Relaxed structures: amorphous SiO2/HfO2 with an oxide layer of 50% Al and 50% Li

Each slab has the added oxide between SiO2 below and HfO2 above. Learned potentials melted, quenched and relaxed it. DFT then relaxed only its middle, for up to 12 steps.

A slab (Al4Hf24Li4O104Si24), relaxed in r2SCAN:
160
Lattice="10.5 0 0 0 10.5 0 0 0 28" pbc="T T F"
O 4.413 2.258 5.252
O 3.94 5.146 5.302
O 2.058 3.404 5.441
O 4.41 7.723 5.556
O 5.436 10.142 5.643
O 2.868 0.084 5.713
O 1.858 6.798 5.711
Si 3.628 3.621 5.786
O 9.622 7.086 5.76
O 0.536 1.276 5.949
O 7.02 7.79 5.918
Si 4.308 0.776 6.001
Si 3.434 6.524 6.038
O 0.703 9.109 6.13
Si 5.616 8.594 6.207
O 10.113 3.799 6.282
Si 0.883 2.815 6.37
O 7.891 5.193 6.391
Si 0.564 7.515 6.388
Si 1.424 10.497 6.449
Si 8.194 6.815 6.512
O 8.135 2.381 7.103
Si 8.693 3.921 7.055
O 3.928 3.719 7.375
O 4.317 1.161 7.592
O 3.536 6.479 7.648
O 5.439 8.671 7.824
O 1.507 2.741 7.886
O 0.491 7.145 7.984
O 1.609 0.13 8.071
O 6.822 0.281 8.12
O 8.406 7.182 8.092
Si 4.563 2.6 8.329
Si 7.302 1.797 8.387
O 6.127 2.892 8.427
O 8.848 4.271 8.616
Si 1.221 1.483 8.873
Si 9.74 7.282 9.031
Si 6.03 9.64 8.974
O 10.124 1.411 9.088
Si 3.359 6.183 9.253
O 2.405 4.858 9.517
O 9.826 8.732 9.744
O 4.107 2.869 9.858
O 4.812 5.817 9.939
O 7.78 1.736 9.967
O 2.683 7.479 10.001
O 7.055 8.881 9.952
O 4.93 10.29 9.97
Si 8.858 4.651 10.167
O 9.664 6.087 10.174
O 1.789 2.117 10.264
Si 2.681 3.508 10.389
O 7.276 4.786 10.42
Si 9.344 1.739 10.468
O 9.524 3.318 10.934
Si 5.985 5.534 11.048
Li 5.802 2.476 11.13
Si 9.905 9.27 11.289
O 9.729 0.435 11.393
Si 2.371 8.045 11.526
Si 7.044 8.459 11.518
O 6.525 6.952 11.6
Si 4.667 10.277 11.607
O 0.86 8.685 11.756
O 3.378 9.289 11.84
O 2.758 3.983 11.919
O 8.573 8.673 12.042
O 4.684 1.263 12.151
O 5.565 4.546 12.27
O 5.914 9.369 12.297
O 2.687 6.753 12.466
Li 4.165 3.021 12.982
O 0.67 5.184 12.962
Si 2.25 5.233 12.97
O 8.126 5.198 13.339
Al 6.471 5.174 13.778
Al 9.732 5.191 13.965
O 3.147 4.796 14.235
O 5.553 6.604 14.209
Hf 5.019 8.399 14.674
O 9.828 9.848 14.744
Li 8.093 0.101 14.973
O 3.188 9.152 14.98
Li 0.564 0.657 15.13
O 9.921 3.831 15.072
O 5.923 4.082 15.127
O 6.563 9.482 15.127
O 9.976 6.491 15.184
Al 4.217 4.575 15.584
Hf 9.892 8.334 15.873
O 1.584 0.564 16.677
O 3.604 3.359 16.68
O 4.895 8.217 16.682
O 7.79 0.66 16.759
Hf 9.978 4.661 16.777
O 8.055 5.773 16.841
O 4.876 5.6 16.885
Hf 2.93 9.568 16.913
O 4.641 0.301 17.001
O 1.457 5.487 16.981
Hf 6.634 4.385 17.132
O 0.967 8.369 17.085
O 8.421 8.493 17.224
Hf 6.455 9.66 17.204
O 8.488 3.415 17.569
O 0.709 3.261 17.716
Al 2.393 4.084 17.801
O 6.14 2.824 18.267
Hf 1.196 1.454 18.43
Hf 8.04 1.641 18.403
Hf 4.456 1.737 18.426
Hf 1.393 6.876 18.415
Hf 4.723 6.932 18.381
O 3.056 8.072 18.431
Hf 8.027 6.955 18.477
O 9.942 6.094 18.749
O 6.36 8.138 18.69
O 2.877 0.246 18.918
O 6.419 0.369 18.948
O 9.856 0.702 18.886
O 2.958 5.513 18.93
O 6.464 5.568 18.896
O 2.823 2.775 18.95
O 1.157 1.546 20.571
O 4.659 1.544 20.569
O 8.159 1.544 20.569
O 1.157 6.797 20.579
O 4.657 6.795 20.573
O 8.162 6.793 20.576
O 1.16 4.271 20.771
O 4.659 4.27 20.77
O 8.161 4.269 20.769
O 1.16 9.519 20.768
O 4.66 9.518 20.766
O 8.164 9.517 20.769
Hf 2.91 0.133 21.054
Hf 6.412 0.132 21.053
Hf 9.911 0.133 21.055
Hf 2.909 5.385 21.062
Hf 6.411 5.382 21.06
Hf 9.91 5.385 21.063
Hf 1.159 2.797 22.157
Hf 4.659 2.795 22.155
Hf 8.16 2.795 22.155
Hf 1.16 8.049 22.161
Hf 4.661 8.048 22.158
Hf 8.162 8.047 22.16
O 2.912 1.502 22.525
O 6.41 1.503 22.523
O 9.907 1.501 22.528
O 2.915 6.754 22.534
O 6.407 6.754 22.528
O 9.908 6.752 22.537
O 2.909 3.943 22.585
O 6.41 3.943 22.583
O 9.91 3.942 22.585
O 2.909 9.195 22.581
O 6.412 9.195 22.58
O 9.912 9.194 22.584

A slab (Al4Hf24Li4O104Si24), relaxed in r2SCAN:
160
Lattice="10.5 0 0 0 10.5 0 0 0 28" pbc="T T F"
O 0.461 9.756 5.18
O 0.655 1.933 5.285
O 9.621 7.134 5.375
O 3.019 0.403 5.612
O 9.746 4.379 5.679
Si 1.363 0.512 5.789
Si 9.87 8.713 5.873
O 8.379 9.39 5.863
Si 10.28 2.947 6.27
Si 9.252 5.818 6.323
O 5.738 10.232 6.292
O 7.651 5.815 6.728
O 3.642 8.702 6.731
Si 4.124 10.233 6.67
O 8.962 2.128 6.808
O 4.944 6.432 6.806
Si 7.14 9.61 6.92
O 2.16 6.698 7.269
O 0.056 8.493 7.326
O 1.25 0.537 7.405
Si 3.674 7.267 7.441
Si 6.43 6.566 7.521
O 0.745 3.134 7.585
O 6.796 8.162 7.584
O 10.139 5.967 7.679
Si 0.728 7.141 7.921
O 7.773 0.113 8.034
O 4.055 0.388 8.163
Si 8.644 1.46 8.26
Si 0.999 1.764 8.442
O 6.143 5.999 9.042
O 3.961 7.389 9.036
O 10.057 1.29 9.057
O 7.93 2.557 9.29
O 2.224 1.77 9.475
O 0.545 7.047 9.559
Si 3.515 0.729 9.681
Li 6.447 1.106 9.925
O 8.83 5.113 9.916
Si 5.133 6.793 10.035
O 8.465 7.791 10.046
Si 9.535 6.59 10.295
O 2.975 9.812 10.347
O 4.716 1.309 10.513
Si 8.313 3.67 10.495
Li 2.232 6.797 10.594
O 7.073 10.127 10.804
O 4.192 5.877 10.937
O 5.972 7.796 10.934
Si 7.414 8.613 11.054
O 6.876 3.662 11.275
O 9.449 3.207 11.575
Li 5.424 0.12 11.787
O 9.941 6.528 11.813
Si 2.623 9.423 11.9
O 2.038 5.222 12.133
O 2.03 7.935 12.107
O 1.503 0.026 12.293
O 4.354 3.747 12.317
Si 3.63 5.194 12.299
Si 5.925 3.45 12.553
O 7.976 8.361 12.57
O 3.955 9.668 12.82
Si 9.896 3.296 13.142
O 9.503 10.467 13.108
O 5.915 1.949 13.236
Hf 0.81 6.444 13.206
Si 0.48 0.518 13.4
O 0.599 2.168 13.439
O 4.048 6.026 13.604
O 6.442 4.53 13.673
Si 8.862 9.077 13.708
O 10.354 4.703 13.779
O 8.725 2.771 14.13
O 10.188 8.173 14.169
O 3.55 1.371 14.46
Al 4.124 9.813 14.557
Si 5.133 1.743 14.663
O 0.983 0.119 14.91
O 1.76 6.815 15.009
O 5.249 8.413 15.025
O 7.997 9.428 14.993
O 5.514 0.3 15.334
Si 6.185 4.496 15.259
Hf 3.861 6.96 15.294
O 5.432 3.059 15.565
O 2.932 8.979 15.564
Hf 1.922 1.991 15.66
O 1.76 3.938 15.794
Hf 0.916 8.639 15.873
Al 6.574 9.248 15.915
Hf 9.073 3.232 16.01
O 5.368 5.66 16.021
O 7.615 4.733 16.057
O 0.084 1.907 16.742
O 7.776 2.113 16.817
O 0.026 6.872 16.885
O 3.106 1.643 17.135
O 6.837 7.787 17.083
O 9.882 9.441 17.115
Hf 1.35 5.283 17.22
O 3.14 6.406 17.169
Li 4.336 0.241 17.571
O 10.009 4.254 17.636
O 6.859 10.291 17.554
Hf 6.832 5.797 17.805
Al 8.637 10.379 17.897
O 1.587 8.748 17.978
O 6.35 3.972 18.381
Hf 6.709 2.119 18.522
O 4.57 9.161 18.546
O 1.919 3.676 18.571
Hf 3.141 7.749 18.64
Hf 10.113 7.863 18.575
Hf 0.16 2.603 18.662
Al 3.062 2.221 18.832
Hf 6.476 8.584 18.866
O 8.682 1.328 19.038
O 4.839 1.496 19.038
O 8.397 6.432 18.982
O 5.33 6.643 19.014
O 1.396 6.458 19.135
O 1.562 1.234 19.191
O 8.496 9.111 19.159
O 3.258 2.426 20.739
O 6.76 2.427 20.74
O 10.261 2.424 20.742
O 3.261 7.676 20.737
O 6.763 7.677 20.736
O 10.263 7.677 20.736
O 3.261 5.149 20.935
O 6.758 5.149 20.934
O 10.257 5.149 20.936
O 3.26 10.399 20.932
O 6.762 10.401 20.934
O 10.26 10.398 20.936
Hf 1.51 1.013 21.224
Hf 5.011 1.014 21.221
Hf 8.512 1.014 21.225
Hf 1.509 6.263 21.22
Hf 5.01 6.264 21.221
Hf 8.508 6.263 21.222
Hf 3.26 3.676 22.324
Hf 6.758 3.677 22.324
Hf 10.259 3.677 22.326
Hf 3.26 8.927 22.322
Hf 6.761 8.928 22.322
Hf 10.26 8.924 22.323
O 1.51 2.381 22.697
O 5.009 2.38 22.694
O 8.511 2.382 22.697
O 1.51 4.822 22.747
O 5.009 4.823 22.749
O 1.509 7.631 22.691
O 5.012 7.633 22.692
O 8.51 7.632 22.693
O 1.511 10.072 22.749
O 5.01 10.073 22.746
O 8.506 4.822 22.75
O 8.509 10.073 22.751

A slab (Al4Hf24Li4O104Si24), relaxed in r2SCAN:
160
Lattice="10.5 0 0 0 10.5 0 0 0 28" pbc="T T F"
O 3.448 8.718 5.142
O 0.634 7.739 5.296
O 6.03 9.548 5.271
O 8.596 8.468 5.63
O 4.009 0.845 5.738
O 7.993 0.663 5.903
Si 2.166 7.961 5.867
Si 4.506 9.771 5.853
O 9.42 3.087 6.021
Si 7.485 9.611 6.044
O 9.349 5.873 6.113
O 2.666 6.396 6.094
O 3.148 3.468 6.205
Si 9.773 7.464 6.186
O 10.472 0.589 6.287
Si 9.185 1.55 6.581
Si 3.411 1.947 6.8
Si 9.834 4.478 6.827
Si 2.521 4.906 6.802
O 0.948 4.583 6.975
O 1.863 9.152 6.982
Si 1.078 0.036 7.343
O 2.069 1.305 7.459
O 4.611 9.432 7.45
O 7.209 9.273 7.607
O 10.144 7.732 7.763
O 4.399 2.02 8.098
O 8.902 1.745 8.181
O 3.348 5.159 8.159
O 9.188 4.302 8.315
Si 5.838 8.989 8.405
O 0.243 10.16 8.683
O 5.655 7.423 8.793
Si 10.403 8.608 9.099
Si 8.706 3.023 9.17
O 7.186 3.288 9.582
Si 3.851 1.868 9.668
Si 3.357 4.645 9.672
O 2.81 3.138 9.836
O 1.183 7.982 9.904
O 5.742 9.422 10.006
O 4.91 4.713 10.102
O 9.125 8.787 10.079
O 3.221 0.529 10.201
O 9.66 2.773 10.45
Si 5.379 7.791 10.385
O 2.382 5.622 10.516
Si 5.991 3.594 10.637
Li 1.487 0.492 10.691
O 5.144 2.183 10.662
O 3.777 7.802 10.721
Si 2.284 7.202 10.81
Li 4.875 0.147 11.353
O 10.008 0.368 11.468
O 6.242 7.073 11.489
Si 9.12 9.479 11.562
Si 9.886 1.991 11.84
O 6.53 4.18 11.997
O 7.72 9.873 12.204
O 0.879 2.292 12.421
O 1.827 7.287 12.369
O 9.849 8.349 12.457
Al 6.624 5.806 12.645
O 8.798 2.397 12.93
O 5.324 10.277 13.167
Si 0.679 8.024 13.266
O 8.238 5.856 13.373
Li 3.654 6.166 13.562
Si 6.821 9.996 13.589
O 1.282 9.369 13.852
Si 1.29 2.207 14.012
O 5.448 5.897 13.956
Li 4.277 0.699 14.326
O 2.485 1.168 14.29
O 0.377 7.031 14.523
O 7.113 8.642 14.469
O 7.422 0.693 14.558
O 1.783 3.611 14.579
O 0.035 1.466 14.838
Si 8.468 5.235 14.804
Hf 8.572 2.208 14.877
O 7.266 4.098 15.155
O 9.676 4.187 15.189
O 2.758 5.934 15.187
Al 5.689 4.947 15.384
Hf 1.734 10.217 15.561
O 4.495 3.748 15.654
Si 1.495 6.802 15.664
O 8.487 6.304 16.034
Hf 2.745 4.145 16.248
O 2.218 8.172 16.165
O 3.626 10.495 16.213
Hf 7.45 8.048 16.277
O 5.82 6.232 16.784
O 0.724 5.93 16.883
O 8.97 2.205 17.126
O 0.997 3.018 17.062
O 5.741 8.969 17.129
O 8.352 9.665 17.104
O 6.081 2.037 17.21
Hf 9.874 4.195 17.245
O 0.535 10.144 17.199
Hf 4.129 7.638 17.511
Hf 4.34 1.121 17.654
Al 9.446 0.471 17.796
O 3.173 5.809 17.81
O 3.334 2.835 17.933
O 8.142 4.425 18.34
O 7.714 7.616 18.494
Hf 7.149 2.586 18.687
Hf 6.669 5.893 18.711
O 2.66 8.209 18.725
O 2.61 0.506 18.766
Hf 1.613 2.269 18.81
Hf 1.495 6.388 18.813
Hf 6.931 9.541 18.766
Al 1.406 9.565 18.913
O 8.05 0.728 19.021
O 0.431 4.389 19.125
O 5.415 0.481 19.225
O 0.133 0.806 19.23
O 5.723 4.155 19.236
O 5.241 7.487 19.203
O 0.283 7.928 19.211
O 1.406 5.988 20.848
O 1.403 2.5 20.853
O 6.653 2.49 20.854
O 6.655 5.992 20.851
O 1.405 9.491 20.852
O 6.656 9.486 20.853
O 4.128 2.489 21.047
O 9.376 2.494 21.044
O 4.13 5.989 21.044
O 9.379 5.992 21.041
O 4.13 9.488 21.044
O 9.381 9.495 21.046
Hf 5.244 0.739 21.337
Hf 10.494 0.745 21.337
Hf 5.245 4.241 21.336
Hf 10.497 4.243 21.334
Hf 5.248 7.739 21.337
Hf 10.497 7.741 21.332
Hf 2.66 2.491 22.435
Hf 7.91 2.491 22.437
Hf 2.661 5.989 22.432
Hf 7.913 5.99 22.434
Hf 2.661 9.488 22.434
Hf 7.911 9.489 22.435
O 1.367 0.747 22.806
O 6.617 0.74 22.807
O 1.368 4.247 22.81
O 6.619 4.244 22.807
O 1.369 7.74 22.804
O 6.62 7.741 22.81
O 3.807 0.738 22.859
O 9.058 0.742 22.862
O 3.81 4.239 22.86
O 9.06 4.242 22.86
O 3.81 7.739 22.86
O 9.061 7.74 22.856

A slab (Al4Hf24Li4O104Si24), relaxed in r2SCAN:
160
Lattice="10.5 0 0 0 10.5 0 0 0 28" pbc="T T F"
O 0.962 0.732 5.316
O 6.463 9.793 5.262
O 8.982 10.395 5.323
O 3.79 0.089 5.544
O 8.366 7.775 5.5
O 9.45 2.54 5.564
O 7.145 3.904 5.643
Si 7.912 9.303 5.841
Si 9.97 1.032 5.923
O 9.337 5.275 5.873
O 4.889 5.607 5.946
O 4.597 8.189 5.99
Si 5.062 9.721 6.1
Si 2.286 0.317 6.18
O 4.737 3.018 6.186
Si 8.681 3.822 6.211
Si 5.747 4.28 6.378
Si 9.066 6.73 6.555
Si 4.341 6.861 6.851
O 0.046 7.358 6.885
O 1.889 9.407 6.891
O 2.49 1.681 7.053
O 2.732 6.909 7.196
Si 3.699 2.698 7.376
Si 1.471 7.931 7.449
O 9.979 0.842 7.539
O 7.829 9.237 7.475
O 5.452 10.163 7.639
O 8.748 3.639 7.831
O 8.011 6.479 7.814
O 3.157 4.156 7.916
O 6.177 4.528 7.928
O 5.326 6.929 8.161
Si 6.609 5.971 8.535
Si 6.807 9.943 8.529
O 4.516 2.015 8.595
O 0.675 4.201 8.555
O 7.661 0.771 8.964
O 1.316 8.033 9.038
Si 9.316 0.786 9.063
Si 9.733 3.689 9.091
Si 2.164 4.295 9.156
O 9.843 2.201 9.739
O 6.34 9.042 9.751
O 2.456 5.683 9.871
Si 3.915 2.059 10.11
O 2.567 3.032 10.137
O 6.776 6.384 10.112
O 9.741 10.159 10.119
O 9.32 4.689 10.267
Si 1.723 7.083 10.259
O 3.325 0.712 10.815
Si 6.653 7.873 10.842
O 5.067 2.632 11.091
O 0.383 6.712 11.053
O 2.852 7.832 11.08
Li 0.945 2.488 11.473
Si 10.229 5.284 11.501
O 7.984 8.367 11.568
Al 9.229 9.578 11.703
O 5.356 7.843 11.848
O 0.86 4.29 12.027
Si 3.825 8.042 12.326
Si 3.038 0.49 12.424
O 9.084 5.728 12.532
Si 5.114 2.593 12.716
O 8.835 0.462 12.831
O 1.556 1.015 12.852
Li 2.735 4.844 12.858
O 10.453 8.99 12.885
O 3.343 9.489 12.869
O 4.182 1.345 13.218
O 6.607 2.421 13.342
O 4.554 3.949 13.378
O 3.382 6.943 13.488
Al 7.754 1.244 14.027
Si 8.648 5.901 14.04
O 8.025 7.456 14.149
Hf 0.022 0.506 14.199
Al 9.822 8.076 14.22
O 7.811 4.68 14.514
O 5.093 8.465 14.643
O 9.213 1.963 14.844
O 10.023 6.371 14.886
Si 4.172 7.165 14.934
O 6.915 0.005 14.972
Hf 5.988 4.073 14.973
O 5.203 5.927 15.149
O 9.745 9.454 15.249
Li 4.92 0.69 15.41
Hf 6.911 8.616 15.448
O 5.606 2.393 15.863
O 0.7 0.884 16.108
O 3.4 7.11 16.33
Hf 9.903 2.382 16.949
O 9.174 4.277 16.941
O 6.518 4.705 16.887
O 8.467 7.975 16.912
O 0.593 7.885 17.034
O 3.837 0.985 17.148
O 3.95 4.146 17.116
Hf 10.003 6.245 17.125
O 5.959 7.828 17.05
O 8.755 0.757 17.165
Hf 10.176 9.596 17.345
Hf 5.012 6.032 17.412
Al 4.793 2.521 17.465
O 1.165 5.467 17.748
Li 2.204 7.315 17.771
O 1.187 2.7 18.017
Hf 2.341 1.096 18.389
O 6.342 2.539 18.452
Hf 7.676 4.368 18.49
O 1.213 10.04 18.501
Hf 2.536 4.359 18.553
Hf 7.337 7.969 18.627
Hf 7.455 0.86 18.674
O 6.359 9.755 18.717
O 8.943 2.621 18.932
O 6.425 6.102 18.93
O 8.993 6.114 18.894
O 3.668 6.024 18.966
O 8.959 9.508 19.029
O 3.691 2.612 19.08
O 7.834 0.864 20.65
O 7.834 4.36 20.65
O 7.836 7.858 20.647
O 2.581 0.858 20.664
O 2.582 4.348 20.671
O 2.584 7.846 20.663
O 5.104 0.86 20.847
O 5.108 7.856 20.844
O 10.359 0.86 20.859
O 5.106 4.358 20.853
O 10.359 4.358 20.862
O 10.362 7.861 20.854
Hf 3.987 2.608 21.149
Hf 9.243 2.61 21.142
Hf 3.989 6.106 21.148
Hf 9.245 6.11 21.138
Hf 3.991 9.606 21.141
Hf 9.246 9.61 21.139
Hf 6.575 0.861 22.232
Hf 6.578 4.36 22.235
Hf 1.326 7.855 22.248
Hf 6.577 7.859 22.23
Hf 1.327 0.856 22.25
Hf 1.325 4.355 22.255
O 2.618 2.6 22.628
O 7.865 2.614 22.607
O 2.617 6.104 22.623
O 7.866 6.114 22.602
O 2.618 9.601 22.611
O 7.865 9.611 22.6
O 0.174 2.607 22.679
O 5.426 2.61 22.669
O 0.174 6.11 22.675
O 5.427 6.113 22.669
O 0.175 9.608 22.676
O 5.426 9.61 22.662

A slab (Al4Hf24Li4O104Si24), relaxed in r2SCAN:
160
Lattice="10.5 0 0 0 10.5 0 0 0 28" pbc="T T F"
O 3.967 4.629 5.09
O 3.258 1.998 5.325
O 1.226 3.705 5.381
O 4.621 7.228 5.423
Si 2.859 3.557 5.685
O 6.643 5.344 5.753
Si 5.016 5.669 5.837
O 9.304 4.615 6.133
O 6.356 9.007 6.088
O 3.869 9.921 6.142
O 9.648 1.973 6.154
O 8.404 7.239 6.191
O 8.76 9.915 6.315
Si 10.417 3.417 6.364
Si 4.815 8.59 6.357
Si 8.084 5.656 6.518
Si 3.644 0.997 6.572
Si 7.81 8.662 6.72
Si 8.967 0.831 7.102
O 5.014 1.647 7.161
O 2.965 3.715 7.297
O 4.716 5.544 7.415
O 2.458 1.23 7.714
O 7.546 1.38 7.661
O 0.539 3.223 7.883
O 4.599 8.04 7.886
O 8.011 5.58 8.146
O 2.336 6.853 8.07
Si 2.073 2.758 8.249
Si 6.07 1.26 8.308
Si 3.93 6.607 8.313
O 9.85 0.458 8.397
O 7.625 8.585 8.353
O 5.637 10.237 8.676
O 10.43 6.488 8.87
O 0.984 8.976 8.962
Si 1.239 7.382 9.15
Si 8.993 5.922 9.367
O 5.961 2.435 9.454
Si 10.485 10.108 9.577
Li 5.095 9.005 9.704
O 2.396 2.744 9.784
O 4.118 6.293 9.929
Si 7.916 8.58 9.923
O 8.297 7.06 10.245
O 9.093 4.641 10.354
O 9.246 9.435 10.414
O 0.771 0.486 10.678
O 1.819 7.133 10.682
O 6.712 9.023 10.851
Si 5.918 2.623 11.046
Si 3.029 6.14 11.165
Si 2.805 3.105 11.279
O 6.655 4.057 11.441
O 2.419 4.668 11.381
O 4.368 2.86 11.556
Si 8.201 4.555 11.704
O 6.613 1.4 11.793
Al 6.366 10.218 12.085
Si 1.071 0.789 12.238
O 1.891 2.203 12.29
O 4.682 9.914 12.289
O 8.031 5.973 12.469
O 3.669 6.462 12.63
Li 9.235 9.478 12.584
O 8.877 3.576 12.78
O 2.112 10.121 12.813
Li 6.185 5.44 13.037
O 10.291 0.526 13.176
O 10.158 7.894 13.43
O 7.401 9.668 13.412
Si 3.696 10.159 13.497
Al 8.957 6.671 13.782
Si 3.505 5.935 14.229
Hf 1.464 8.461 14.181
O 3.95 1.061 14.261
Si 8.595 3.972 14.362
O 3.256 4.324 14.357
O 3.422 8.913 14.457
O 7.125 4.645 14.592
O 9.607 5.256 14.692
O 2.096 6.618 14.767
O 7.628 7.373 14.795
O 4.929 6.257 14.912
Si 7.305 9.031 14.887
O 1.282 1.895 15.116
O 8.844 2.567 15.069
Hf 3.053 2.527 15.175
Hf 9.966 1.002 15.268
Al 6.491 5.915 15.714
O 5.939 9.201 15.721
Li 0.585 5.748 15.769
O 0.884 9.368 15.776
O 8.58 9.667 15.75
O 10.108 1.517 17.101
O 3.67 2.643 17.126
O 6.26 4.804 17.096
O 6.848 7.17 17.203
O 10.268 7.166 17.24
O 6.405 2.16 17.31
O 3.266 7.795 17.48
Hf 8.598 8.492 17.589
Hf 5.23 8.727 17.569
Hf 1.365 8.697 17.671
Al 5.265 3.442 17.771
O 7.083 9.64 18.242
O 1.905 10.474 18.304
O 1.552 5.203 18.382
O 10.041 9.56 18.42
O 4.658 10.427 18.39
Hf 6.703 1.049 18.804
Hf 3.256 1.372 18.81
O 8.561 4.944 18.801
Hf 6.763 5.886 18.83
Hf 10.405 1.022 18.888
O 4.703 4.878 18.867
Hf 10.235 5.961 18.93
Hf 3.202 6.213 18.901
O 8.497 7.415 19.334
O 5.144 7.457 19.281
O 8.533 1.779 19.373
O 1.498 2.249 19.4
O 5.037 2.329 19.397
O 1.452 7.544 19.402
O 3.261 1.014 21.014
O 6.758 1.016 21.012
O 10.256 1.014 21.009
O 3.26 6.264 21.012
O 6.754 6.265 21.014
O 10.259 6.263 21.009
O 3.262 3.541 21.205
O 6.755 3.542 21.206
O 10.26 3.539 21.204
O 3.261 8.791 21.205
O 6.757 8.793 21.204
O 10.259 8.791 21.204
Hf 1.511 2.425 21.492
Hf 5.008 2.424 21.496
Hf 8.508 2.426 21.494
Hf 1.509 7.677 21.491
Hf 5.009 7.674 21.495
Hf 8.508 7.677 21.493
Hf 3.261 5.011 22.596
Hf 6.758 5.01 22.598
Hf 10.26 5.011 22.593
Hf 3.261 10.26 22.596
Hf 6.76 10.262 22.596
Hf 10.26 10.264 22.594
O 1.505 1.057 22.966
O 5.013 1.055 22.972
O 8.511 1.055 22.969
O 1.512 3.863 23.019
O 5.007 3.861 23.027
O 8.508 3.861 23.02
O 1.506 6.305 22.962
O 5.009 6.304 22.97
O 8.511 6.302 22.963
O 1.511 9.115 23.017
O 5.01 9.112 23.023
O 8.508 9.113 23.02

A slab (Al4Hf24Li4O104Si24), relaxed in r2SCAN:
160
Lattice="10.5 0 0 0 10.5 0 0 0 28" pbc="T T F"
O 2.502 4.258 5.095
O 5.231 5.897 5.318
O 10.445 3.09 5.514
Si 3.899 4.96 5.745
O 7.493 2.953 5.939
O 7.966 6.501 5.974
Si 1.437 3.488 6.109
O 4.702 3.563 6.073
Si 9.06 3.06 6.454
Si 6.396 6.218 6.462
O 0.376 6.528 6.487
O 3.147 6.063 6.718
O 2.119 2.193 6.773
Si 6.14 3.351 6.822
Si 9.309 6.097 6.857
O 9.16 4.525 7.099
O 5.918 7.503 7.317
O 6.425 4.864 7.399
Si 1.668 5.991 7.408
O 9.197 1.808 7.488
O 1.319 4.409 7.468
O 5.834 2.175 7.891
O 3.481 0.656 8.137
O 5.696 10.062 8.056
Si 2.323 1.757 8.325
O 9.209 6.753 8.305
Si 6.169 8.598 8.477
Si 5.029 0.92 8.556
O 7.749 8.847 8.668
O 0.892 1.212 8.847
O 1.892 6.64 8.887
Si 9.854 1.72 8.97
Si 8.803 7.831 9.428
O 2.89 2.776 9.499
O 5.516 8.201 9.88
O 9.047 0.76 10
O 9.582 3.024 9.952
O 10.295 8.19 10.027
O 4.919 1.073 10.144
Si 1.032 7.085 10.324
Li 1.827 4.513 10.566
O 7.875 7.168 10.619
Si 3.967 2.268 10.665
O 0.442 5.717 10.843
O 5.578 5.859 10.847
Li 9.419 4.779 10.889
O 5.006 3.428 10.953
Si 6.265 7.297 10.999
Si 8.887 1.983 11.18
O 2.036 7.799 11.468
O 7.311 1.786 11.59
Si 4.665 4.834 11.671
O 3.104 4.975 11.821
O 3.096 1.745 11.919
O 9.091 3.496 12.289
O 9.929 1.28 12.362
O 6.027 7.891 12.448
O 5.206 0.603 12.894
Si 6.784 1.017 12.907
Si 2.41 8.256 12.996
O 2.787 9.853 12.963
O 7.657 10.148 13.031
Si 3.609 0.731 13.085
O 5.33 4.697 13.15
Li 9.518 10.109 13.238
Si 10.052 2.665 13.253
Li 2.458 4.413 13.476
O 1.062 3.103 13.575
Al 6.904 8.729 13.653
O 3.525 7.557 13.943
O 1.042 8.06 13.898
O 7.01 1.906 14.223
O 7.927 7.548 14.349
O 3.254 1.437 14.526
Si 6.036 4.886 14.524
O 7.69 4.952 14.494
O 9.657 2.279 14.823
O 5.865 9.137 15.008
O 9.69 9.398 15.073
Si 8.322 6.295 15.186
Al 4.722 7.767 15.185
Si 0.081 8.047 15.177
O 9.963 6.474 15.296
Hf 1.361 2.169 15.415
O 2.894 3.806 15.407
O 5.574 6.198 15.39
O 5.647 3.66 15.528
Al 8.035 2.161 15.554
Al 4.218 2.438 15.816
O 4.906 0.955 16.621
O 0.592 0.72 16.658
O 7.892 0.76 16.681
O 7.995 5.971 16.814
O 0.562 8.299 16.754
O 8.018 3.332 16.946
O 0.613 3.389 16.916
O 4.528 8.403 16.875
O 2.655 2.027 17.049
Hf 6.088 9.885 17.017
O 7.845 8.74 17.111
Hf 9.571 9.964 17.128
Hf 2.603 4.304 17.349
Hf 5.987 4.66 17.487
O 4.507 3.311 17.576
Hf 9.688 4.707 17.587
O 1.136 5.697 17.702
O 4.025 5.721 17.655
Hf 4.186 1.593 18.634
Hf 1.036 1.75 18.566
Hf 7.844 1.986 18.633
Hf 0.778 7.434 18.613
Hf 4.443 7.425 18.613
Hf 7.857 7.41 18.599
O 9.597 0.894 18.7
O 6.228 6.233 18.719
O 6.155 0.835 18.76
O 9.507 6.227 18.878
O 2.598 8.171 19.043
O 6.06 8.733 18.994
O 9.679 8.756 18.973
O 2.546 0.587 19.106
O 2.431 3.344 19.134
O 9.559 3.464 19.087
O 6.481 3.559 19.075
O 0.863 2.244 20.727
O 4.361 2.244 20.727
O 7.863 2.246 20.726
O 0.864 7.494 20.729
O 4.362 7.494 20.73
O 7.866 7.495 20.729
O 0.869 4.771 20.923
O 4.368 4.77 20.923
O 7.868 4.772 20.921
O 0.867 10.02 20.922
O 4.367 10.02 20.923
O 7.867 10.021 20.92
Hf 2.617 3.655 21.213
Hf 6.118 3.657 21.21
Hf 9.618 3.658 21.21
Hf 2.616 8.906 21.214
Hf 6.117 8.908 21.212
Hf 9.617 8.907 21.213
Hf 0.868 0.993 22.311
Hf 4.368 0.993 22.311
Hf 7.868 0.993 22.309
Hf 0.869 6.242 22.313
Hf 4.369 6.24 22.313
Hf 7.869 6.242 22.312
O 2.614 2.285 22.686
O 6.115 2.287 22.682
O 9.615 2.287 22.682
O 2.62 5.094 22.738
O 6.12 5.095 22.736
O 9.619 5.095 22.736
O 2.614 7.535 22.688
O 6.115 7.536 22.684
O 9.617 7.537 22.686
O 2.618 10.344 22.737
O 6.119 10.345 22.736
O 9.617 10.345 22.736
